Relaxed structures from a DFT study of these cases:
- (1,3-cyclohexadiene)(p-cymene)ruthenium adsorbed on a full inhibitor layer of aniline (bound by aniline → C6H6N* + ½ H2; 1.9 per nm²) on bare Ru(0001)
- the reaction Ru(cymene)(chd) → C16H21Ru* + H* (by C-H scission; Ru(cymene)(chd) = (1,3-cyclohexadiene)(p-cymene)ruthenium) at a full inhibitor layer of aniline (bound by aniline → C6H6N* + ½ H2; 1.9 per nm²) on bare Ru(0001)
- the reaction [C6H6N]* + Ru(cymene)(chd) → [C6H6N]Ru(cymene)* + chd (Ru(cymene)(chd) = (1,3-cyclohexadiene)(p-cymene)ruthenium) at a full inhibitor layer of aniline (bound by aniline → C6H6N* + ½ H2; 1.9 per nm²) on bare Ru(0001)
- the reaction Ru(cymene)(chd) → Ru(cymene)* + chd* (Ru(cymene)(chd) = (1,3-cyclohexadiene)(p-cymene)ruthenium) at a full inhibitor layer of aniline (bound by aniline → C6H6N* + ½ H2; 1.9 per nm²) on bare Ru(0001)
- (1,3-cyclohexadiene)(p-cymene)ruthenium adsorbed on a full inhibitor layer of aniline (bound by aniline → C6H6N* + ½ H2; 1.9 per nm²), less one molecule per cell, on bare Ru(0001)
- the reaction Ru(cymene)(chd) → C16H21Ru* + H* (by C-H scission; Ru(cymene)(chd) = (1,3-cyclohexadiene)(p-cymene)ruthenium) at a full inhibitor layer of aniline (bound by aniline → C6H6N* + ½ H2; 1.9 per nm²), less one molecule per cell, on bare Ru(0001)
- the reaction [C6H6N]* + Ru(cymene)(chd) → [C6H6N]Ru(cymene)* + chd (Ru(cymene)(chd) = (1,3-cyclohexadiene)(p-cymene)ruthenium) at a full inhibitor layer of aniline (bound by aniline → C6H6N* + ½ H2; 1.9 per nm²), less one molecule per cell, on bare Ru(0001)

They can include metastable forms and reference structures, such as a clean host or a free molecule. Learned potentials proposed many of the starting structures, and made any amorphous part.

A slab (C28H34N2Ru101), relaxed in r2SCAN+rVV10 with the first 50 atoms held:
165
Lattice="13.485 0 0 -6.7425 11.6784 0 0 0 27.5" pbc="T T F"
Ru 0 1.557 6
Ru 2.697 1.557 6
Ru 5.394 1.557 6
Ru 8.091 1.557 6
Ru 10.788 1.557 6
Ru -1.349 3.893 6
Ru 1.348 3.893 6
Ru 4.045 3.893 6
Ru 6.742 3.893 6
Ru 9.439 3.893 6
Ru -2.697 6.229 6
Ru 0 6.229 6
Ru 2.697 6.229 6
Ru 5.394 6.229 6
Ru 8.091 6.229 6
Ru -4.046 8.564 6
Ru -1.349 8.564 6
Ru 1.348 8.564 6
Ru 4.045 8.564 6
Ru 6.742 8.564 6
Ru -5.394 10.9 6
Ru -2.697 10.9 6
Ru 0 10.9 6
Ru 2.697 10.9 6
Ru 5.394 10.9 6
Ru 1.348 0.779 8.126
Ru 4.045 0.779 8.126
Ru 6.742 0.779 8.126
Ru 9.439 0.779 8.126
Ru 12.136 0.779 8.126
Ru 0 3.114 8.126
Ru 2.697 3.114 8.126
Ru 5.394 3.114 8.126
Ru 8.091 3.114 8.126
Ru 10.788 3.114 8.126
Ru -1.349 5.45 8.126
Ru 1.348 5.45 8.126
Ru 4.045 5.45 8.126
Ru 6.742 5.45 8.126
Ru 9.439 5.45 8.126
Ru -2.697 7.786 8.126
Ru 0 7.786 8.126
Ru 2.697 7.786 8.126
Ru 5.394 7.786 8.126
Ru 8.091 7.786 8.126
Ru -4.046 10.121 8.126
Ru -1.349 10.121 8.126
Ru 1.348 10.121 8.126
Ru 4.045 10.121 8.126
Ru 6.742 10.121 8.126
Ru 1.349 3.895 10.243
Ru 6.746 3.882 10.249
Ru 9.446 3.9 10.232
Ru 2.697 6.229 10.25
Ru 5.389 6.229 10.223
Ru -1.35 8.553 10.249
Ru 1.35 8.56 10.246
Ru 4.038 8.562 10.24
Ru 6.744 8.56 10.245
Ru -2.7 10.908 10.233
Ru 0.003 10.909 10.246
Ru 5.401 10.901 10.244
Ru 0 1.561 10.258
Ru 2.694 1.556 10.252
Ru 5.4 1.552 10.274
Ru 8.11 1.567 10.254
Ru 10.794 1.551 10.251
Ru -1.341 3.891 10.256
Ru 4.051 3.885 10.25
Ru -2.698 6.227 10.264
Ru 0.007 6.22 10.258
Ru 8.09 6.231 10.259
Ru -4.044 8.56 10.26
Ru -5.39 10.904 10.253
Ru 2.701 10.911 10.253
Ru 1.321 0.817 12.308
Ru 9.487 0.754 12.338
Ru 12.153 0.762 12.3
Ru 0.003 3.11 12.304
Ru 2.662 3.136 12.286
Ru 5.402 3.111 12.305
Ru 8.111 3.144 12.326
Ru 10.812 3.118 12.302
Ru 1.322 5.438 12.3
Ru 4.029 5.432 12.34
Ru 6.764 5.428 12.31
Ru 9.47 5.41 12.296
Ru -1.345 5.459 12.308
Ru -2.676 7.734 12.303
Ru 0.026 7.758 12.293
Ru 2.661 7.814 12.317
Ru 5.371 7.841 12.315
Ru 8.094 7.792 12.349
Ru -4.046 10.117 12.344
Ru -1.333 10.08 12.295
Ru 1.384 10.059 12.275
Ru 4.031 10.174 12.285
Ru 6.72 10.161 12.283
Ru 4.023 0.825 12.384
Ru 6.795 0.773 12.377
N 6.743 0.24 14.391
C 4.217 7.145 14.393
C 6.706 7.05 14.43
C 5.482 7.823 14.449
C -1.33 11.525 14.447
C 2.984 0.267 14.462
C 4.322 0.782 14.522
C 5.335 4.963 14.464
C 6.62 5.601 14.453
C 4.127 5.714 14.489
N 7.893 7.723 14.477
C -2.937 9.624 14.46
C -1.575 10.102 14.456
C -4.031 10.525 14.503
H 0.563 11.074 14.509
Ru 8.15 1.773 14.555
H 3.322 7.723 14.645
H 8.634 7.07 14.725
H -3.108 8.588 14.748
H 2.177 0.936 14.754
H 11.096 2.709 14.785
H 5.303 3.912 14.751
H 7.463 5.032 14.82
H 9.516 5.262 14.818
H 5.541 8.835 14.836
H 4.517 1.771 14.923
H 3.22 5.259 14.867
H -0.8 9.458 14.862
H -4.988 10.17 14.867
H -1.671 4.596 15.088
H 0.652 5.277 15.131
H 10.702 0.319 15.193
H 0.987 2.873 15.175
C 10.204 2.425 15.34
C 9.994 1.041 15.588
C 9.777 4.879 15.83
H 2.227 10.235 15.787
C 9.361 3.424 15.887
C -2.192 5.03 15.945
C 1.348 3.483 16.001
C 1.168 4.811 15.971
H -1.93 6.092 15.962
C 8.904 0.619 16.371
C 8.179 2.989 16.535
C 1.943 10.845 16.653
C 7.957 1.609 16.758
H 8.012 5.767 16.812
H 1.817 6.683 16.798
H 9.46 6.758 16.845
H 7.463 3.704 16.917
H -1.813 4.562 16.857
C 9.097 5.73 16.904
H 0.901 10.638 16.903
C 2.004 2.85 17.136
C 1.6 5.663 17.129
H 7.039 1.295 17.242
H 1.953 1.77 17.236
H 3.726 5.283 17.283
H 2.559 10.52 17.497
H 0.751 5.746 17.826
C 2.81 5.071 17.856
H 9.344 5.346 17.897
C 2.689 3.583 18.026
H 3.212 3.106 18.848
H 2.943 5.561 18.824

A slab (C22H26N2Ru101), relaxed in r2SCAN+rVV10 with the first 50 atoms held:
151
Lattice="13.485 0 0 -6.7425 11.6784 0 0 0 27.5" pbc="T T F"
Ru 0 1.557 6
Ru 2.697 1.557 6
Ru 5.394 1.557 6
Ru 8.091 1.557 6
Ru 10.788 1.557 6
Ru -1.349 3.893 6
Ru 1.348 3.893 6
Ru 4.045 3.893 6
Ru 6.742 3.893 6
Ru 9.439 3.893 6
Ru -2.697 6.229 6
Ru 0 6.229 6
Ru 2.697 6.229 6
Ru 5.394 6.229 6
Ru 8.091 6.229 6
Ru -4.046 8.564 6
Ru -1.349 8.564 6
Ru 1.348 8.564 6
Ru 4.045 8.564 6
Ru 6.742 8.564 6
Ru -5.394 10.9 6
Ru -2.697 10.9 6
Ru 0 10.9 6
Ru 2.697 10.9 6
Ru 5.394 10.9 6
Ru 1.348 0.779 8.126
Ru 4.045 0.779 8.126
Ru 6.742 0.779 8.126
Ru 9.439 0.779 8.126
Ru 12.136 0.779 8.126
Ru 0 3.114 8.126
Ru 2.697 3.114 8.126
Ru 5.394 3.114 8.126
Ru 8.091 3.114 8.126
Ru 10.788 3.114 8.126
Ru -1.349 5.45 8.126
Ru 1.348 5.45 8.126
Ru 4.045 5.45 8.126
Ru 6.742 5.45 8.126
Ru 9.439 5.45 8.126
Ru -2.697 7.786 8.126
Ru 0 7.786 8.126
Ru 2.697 7.786 8.126
Ru 5.394 7.786 8.126
Ru 8.091 7.786 8.126
Ru -4.046 10.121 8.126
Ru -1.349 10.121 8.126
Ru 1.348 10.121 8.126
Ru 4.045 10.121 8.126
Ru 6.742 10.121 8.126
Ru 1.35 3.895 10.244
Ru 4.051 3.886 10.25
Ru 6.745 3.882 10.248
Ru 9.446 3.9 10.233
Ru 5.387 6.228 10.224
Ru -1.35 8.554 10.249
Ru 1.35 8.56 10.246
Ru 4.038 8.562 10.239
Ru 6.744 8.56 10.245
Ru -2.699 10.908 10.233
Ru 0.003 10.909 10.246
Ru 5.402 10.901 10.243
Ru -0.001 1.561 10.259
Ru 2.694 1.557 10.251
Ru 5.401 1.551 10.274
Ru 8.109 1.567 10.253
Ru 10.795 1.551 10.251
Ru -1.341 3.892 10.257
Ru -2.698 6.227 10.264
Ru 0.007 6.22 10.257
Ru 2.698 6.229 10.251
Ru 8.091 6.231 10.259
Ru -4.044 8.56 10.261
Ru -5.39 10.903 10.254
Ru 2.701 10.91 10.251
Ru 1.322 0.818 12.308
Ru 9.488 0.753 12.333
Ru 12.154 0.761 12.298
Ru 0.01 3.113 12.308
Ru 2.658 3.137 12.284
Ru 5.401 3.112 12.303
Ru 8.109 3.147 12.324
Ru 10.81 3.117 12.304
Ru 1.323 5.436 12.298
Ru 6.762 5.428 12.308
Ru 9.469 5.412 12.296
Ru -1.343 5.46 12.308
Ru -2.677 7.735 12.303
Ru 0.026 7.756 12.293
Ru 2.662 7.814 12.316
Ru 5.371 7.841 12.314
Ru 8.092 7.791 12.349
Ru -4.045 10.118 12.345
Ru -1.331 10.081 12.296
Ru 1.386 10.059 12.273
Ru 4.032 10.174 12.284
Ru 6.721 10.16 12.283
Ru 4.023 0.825 12.382
Ru 6.798 0.772 12.377
Ru 4.028 5.429 12.353
N 6.755 0.247 14.398
C 6.598 5.599 14.449
C 6.69 7.048 14.429
C 4.2 7.153 14.399
C 5.469 7.824 14.448
C -1.317 11.529 14.449
C 2.995 0.274 14.464
C 4.335 0.785 14.52
Ru 8.174 1.776 14.548
C 5.306 4.967 14.471
C 4.102 5.723 14.509
N 7.88 7.718 14.475
C -2.927 9.629 14.461
C -1.565 10.106 14.458
C -4.021 10.531 14.503
H 0.576 11.081 14.516
H 11.13 2.746 14.743
H 8.618 7.064 14.727
H 3.31 7.737 14.652
H -3.1 8.594 14.748
H 2.189 0.946 14.757
H 5.277 3.918 14.759
H 7.436 5.027 14.822
H 9.545 5.268 14.806
H 5.531 8.838 14.831
H 4.537 1.775 14.911
H 3.191 5.283 14.899
H -0.79 9.459 14.861
H -4.977 10.177 14.871
H 10.751 0.346 15.112
H -1.622 4.625 15.108
C 10.246 2.447 15.305
C 10.046 1.058 15.532
H 2.319 10.238 15.734
C 9.804 4.889 15.82
C 9.403 3.43 15.873
C -2.165 5.062 15.949
H -1.921 6.126 15.957
C 8.979 0.615 16.337
C 8.237 2.976 16.538
C 2.041 10.836 16.61
C 8.036 1.592 16.76
H 8.023 5.757 16.79
H 9.458 6.767 16.827
H 7.521 3.68 16.94
H -1.799 4.614 16.877
C 9.109 5.735 16.887
H 1.006 10.614 16.873
H 7.136 1.266 17.269
H 2.672 10.512 17.442
H 9.356 5.359 17.884
